Relaxed surfaces of LiAl2SbTe2 (I-4m2)

Miller indices refer to the conventional cell with roughly a = 4.3 Å, c = 18.9 Å. A slab's termination, or an adsorbate's site, needn't be the most stable one. Unless it was free, the lattice is the bulk crystal's, which may come from another functional.

A (001) slab (8 Al, 4 Li, 4 Sb and 8 Te atoms), relaxed in r2SCAN+rVV10:
24
Lattice="6.0781 0 0 0 6.0781 0 0 0 33.3597" pbc="T T F"
Li 0 0 7.804
Te 1.674 1.674 8.793
Te 4.404 4.404 8.793
Al 3.039 0 10.355
Al 0 3.039 10.355
Sb 4.574 1.504 11.91
Sb 1.504 4.574 11.91
Al 3.039 3.039 13.437
Al 0 0 13.482
Te 1.528 1.528 15.012
Te 4.55 4.55 15.012
Li 3.039 0 16.68
Li 0 3.039 16.68
Te 4.568 1.511 18.347
Te 1.511 4.568 18.347
Al 0 0 19.922
Al 3.039 3.039 19.878
Sb 1.535 1.535 21.449
Sb 4.543 4.543 21.449
Al 3.039 0 23.005
Al 0 3.039 23.005
Te 4.713 1.365 24.567
Te 1.365 4.713 24.567
Li 3.039 3.039 25.556

A (116) slab (10 Al, 5 Li, 5 Sb and 10 Te atoms), relaxed in r2SCAN+rVV10:
30
Lattice="6.0781 0 0 0 13.1959 0 0 0 23.1749" pbc="T T F"
Te 1.783 0.404 6.858
Sb 1.4 9.396 6.916
Te 1.316 5.09 7.149
Li 2.866 2.797 7.363
Al 2.792 11.488 7.718
Al 2.581 7.264 7.788
Li 0.265 0.644 9.119
Al 0.148 9.361 9.289
Te 4.627 2.83 9.398
Al 0.005 5.016 9.436
Sb 4.614 7.225 9.449
Te 4.778 11.577 9.389
Te 1.555 0.748 11.609
Al 3.089 2.888 11.551
Sb 1.581 5.096 11.587
Al 3.089 7.303 11.624
Te 1.555 9.444 11.566
Li 3.158 11.694 11.587
Sb 4.614 2.966 13.726
Al 0.005 5.176 13.738
Te 4.627 7.361 13.777
Te 4.778 11.811 13.786
Al 0.148 0.83 13.886
Li 0.265 9.547 14.056
Al 2.581 2.928 15.387
Al 2.792 11.9 15.457
Li 2.866 7.395 15.812
Te 1.316 5.102 16.025
Sb 1.4 0.796 16.259
Te 1.783 9.788 16.317

A (001) slab (12 Al, 6 Li, 6 Sb and 12 Te atoms), relaxed in r2SCAN+rVV10 with the first 14 atoms held:
36
Lattice="6.0781 0 0 0 6.0781 0 0 0 42.8995" pbc="T T F"
Li 3.039 0 16.68
Li 0 3.039 16.68
Te 4.559 1.52 18.347
Te 1.52 4.559 18.347
Al 0 0 19.9
Al 3.039 3.039 19.9
Sb 1.52 1.52 21.45
Sb 4.559 4.559 21.45
Al 3.039 0 23
Al 0 3.039 23
Te 4.559 1.52 24.553
Te 1.52 4.559 24.553
Li 0 0 26.22
Li 3.039 3.039 26.22
Li 0 0 7.804
Te 1.674 1.674 8.793
Te 4.404 4.404 8.793
Al 3.039 0 10.355
Al 0 3.039 10.355
Sb 4.574 1.504 11.91
Sb 1.504 4.574 11.91
Al 3.039 3.039 13.437
Al 0 0 13.482
Te 1.528 1.528 15.012
Te 4.55 4.55 15.012
Te 1.528 1.511 27.887
Te 4.55 4.568 27.887
Al 0 3.039 29.418
Al 3.039 0 29.462
Sb 4.574 1.535 30.989
Sb 1.504 4.543 30.989
Al 0 0 32.545
Al 3.039 3.039 32.545
Te 1.674 1.365 34.107
Te 4.404 4.713 34.107
Li 0 3.039 35.096
